Relaxed surfaces of Fe5B2Sb (I4/mcm)

Miller indices refer to the conventional cell with roughly a = 5.6 Å, c = 11.3 Å. A slab's termination, or an adsorbate's site, needn't be the most stable one. Unless it was free, the lattice is the bulk crystal's, which may come from another functional.

A (001) slab (8 B, 20 Fe and 4 Sb atoms), relaxed in r2SCAN:
32
Lattice="5.5408 0 0 0 5.5408 0 0 0 26.3822" pbc="T T F"
Sb 2.77 2.77 7.174
Fe 1.768 0.939 8.787
Fe 4.602 1.768 8.787
Fe 0.939 3.773 8.787
Fe 3.773 4.602 8.787
Fe 2.77 2.77 10.102
Fe 0 0 10.199
B 3.415 0.646 10.171
B 0.646 2.126 10.171
B 4.895 3.415 10.171
B 2.126 4.895 10.171
Fe 1.825 0.97 11.548
Fe 4.571 1.825 11.548
Fe 0.97 3.716 11.548
Fe 3.716 4.571 11.548
Sb 0 0 13.17
Sb 2.77 2.77 13.212
Fe 3.74 0.945 14.834
Fe 0.945 1.801 14.834
Fe 4.595 3.74 14.834
Fe 1.801 4.595 14.834
B 2.124 0.644 16.211
B 4.897 2.124 16.211
Fe 2.77 2.77 16.184
B 0.644 3.417 16.211
B 3.417 4.897 16.211
Fe 0 0 16.28
Fe 3.709 1.003 17.595
Fe 1.003 1.831 17.595
Fe 4.538 3.709 17.595
Fe 1.831 4.538 17.595
Sb 0 0 19.208

A (001) slab (8 B, 20 Fe and 4 Sb atoms, net moment 2.6 μB), relaxed in r2SCAN with the first 16 atoms held:
32
Lattice="5.5408 0 0 0 5.5408 0 0 0 24.7403" pbc="T T F"
Fe 0 0 10.166
B 3.413 0.643 10.166
B 0.643 2.128 10.166
Fe 2.77 2.77 10.166
B 4.898 3.413 10.166
B 2.128 4.898 10.166
Fe 1.816 0.954 11.549
Fe 4.587 1.816 11.549
Fe 0.954 3.724 11.549
Fe 3.724 4.587 11.549
Sb 0 0 13.191
Sb 2.77 2.77 13.191
Fe 3.724 0.954 14.833
Fe 0.954 1.816 14.833
Fe 4.587 3.724 14.833
Fe 1.816 4.587 14.833
Sb 0 0 7.149
Sb 2.77 2.77 7.149
Fe 1.799 0.971 8.797
Fe 4.57 1.799 8.797
Fe 0.971 3.742 8.797
Fe 3.742 4.57 8.797
Fe 0 0 16.247
B 2.124 0.646 16.218
B 4.895 2.124 16.218
Fe 2.77 2.77 16.247
B 0.646 3.417 16.218
B 3.417 4.895 16.218
Fe 3.739 0.969 17.592
Fe 0.969 1.802 17.592
Fe 4.572 3.739 17.592
Fe 1.802 4.572 17.592
